Relaxed structures: Ca2AsCl

In strained Ca2AsCl, one Ca atom in 18 (6-fold site) was replaced by Sc, Cu or Ag. All runs used one cell of 36 atoms, in which the atoms and the lattice normal to the strained plane relaxed.

Sc substituting for Ca (6-fold site) in Ca2AsCl (P3m1), under +1.5% of biaxial strain in the (0001) plane (on the ordered crystal's own axes), 1 in 18, relaxed in PBEsol (GPAW):
{"group": "R3m", "cell": {"a": 13.132, "c": 21.329}, "sites": [["As", "9b", 0.106, 0.2121, 0.2602], ["As", "9b", 0.1094, 0.5547, 0.2625], ["As", "9b", 0.1108, 0.2216, 0.9282], ["Ca", "3a", 0, 0, 0.5245], ["Ca", "3a", 0, 0, 0.8555], ["Ca", "9b", 0.2202, 0.4404, 0.3216], ["Ca", "9b", 0.2203, 0.1101, 0.9914], ["Ca", "9b", 0.2204, 0.4407, 0.9916], ["Ca", "18c", 0.0002, 0.3356, 0.5225], ["Cl", "9b", 0.204, 0.102, 0.1202], ["Cl", "9b", 0.2213, 0.4426, 0.1184], ["Cl", "9b", 0.2216, 0.4431, 0.4491], ["Sc", "3a", 0, 0, 0.2017]]}

Cu substituting for Ca (6-fold site) in Ca2AsCl (P3m1), under +1.5% of biaxial strain in the (0001) plane (on the ordered crystal's own axes), 1 in 18, spin-polarized, relaxed in PBEsol (GPAW):
{"group": "R3m", "cell": {"a": 13.132, "c": 21.62}, "sites": [["As", "9b", 0.1067, 0.2133, 0.2613], ["As", "9b", 0.1103, 0.2206, 0.9295], ["As", "9b", 0.1108, 0.2217, 0.5926], ["Ca", "3a", 0, 0, 0.5216], ["Ca", "3a", 0, 0, 0.8557], ["Ca", "9b", 0.2196, 0.4391, 0.9921], ["Ca", "9b", 0.2207, 0.4413, 0.6562], ["Ca", "9b", 0.2212, 0.4424, 0.3214], ["Ca", "18c", 0.002, 0.3385, 0.5209], ["Cl", "9b", 0.1985, 0.3971, 0.7774], ["Cl", "9b", 0.2203, 0.4405, 0.1179], ["Cl", "9b", 0.2204, 0.1102, 0.782], ["Cu", "3a", 0, 0, 0.2519]]}

Ag substituting for Ca (6-fold site) in Ca2AsCl (P3m1), under +1.5% of biaxial strain in the (0001) plane (on the ordered crystal's own axes), 1 in 18, spin-polarized, relaxed in PBEsol (GPAW):
{"group": "R3m", "cell": {"a": 13.132, "c": 21.646}, "sites": [["Ag", "3a", 0, 0, 0.2433], ["As", "9b", 0.1089, 0.5544, 0.9291], ["As", "9b", 0.1104, 0.2208, 0.9297], ["As", "9b", 0.1108, 0.2215, 0.5926], ["Ca", "3a", 0, 0, 0.521], ["Ca", "3a", 0, 0, 0.8568], ["Ca", "9b", 0.2193, 0.1096, 0.6563], ["Ca", "9b", 0.2199, 0.4398, 0.9911], ["Ca", "9b", 0.2207, 0.4413, 0.6564], ["Ca", "18c", 0.0021, 0.331, 0.8544], ["Cl", "9b", 0.1988, 0.3976, 0.7777], ["Cl", "9b", 0.219, 0.1095, 0.7831], ["Cl", "9b", 0.2213, 0.4425, 0.1168]]}
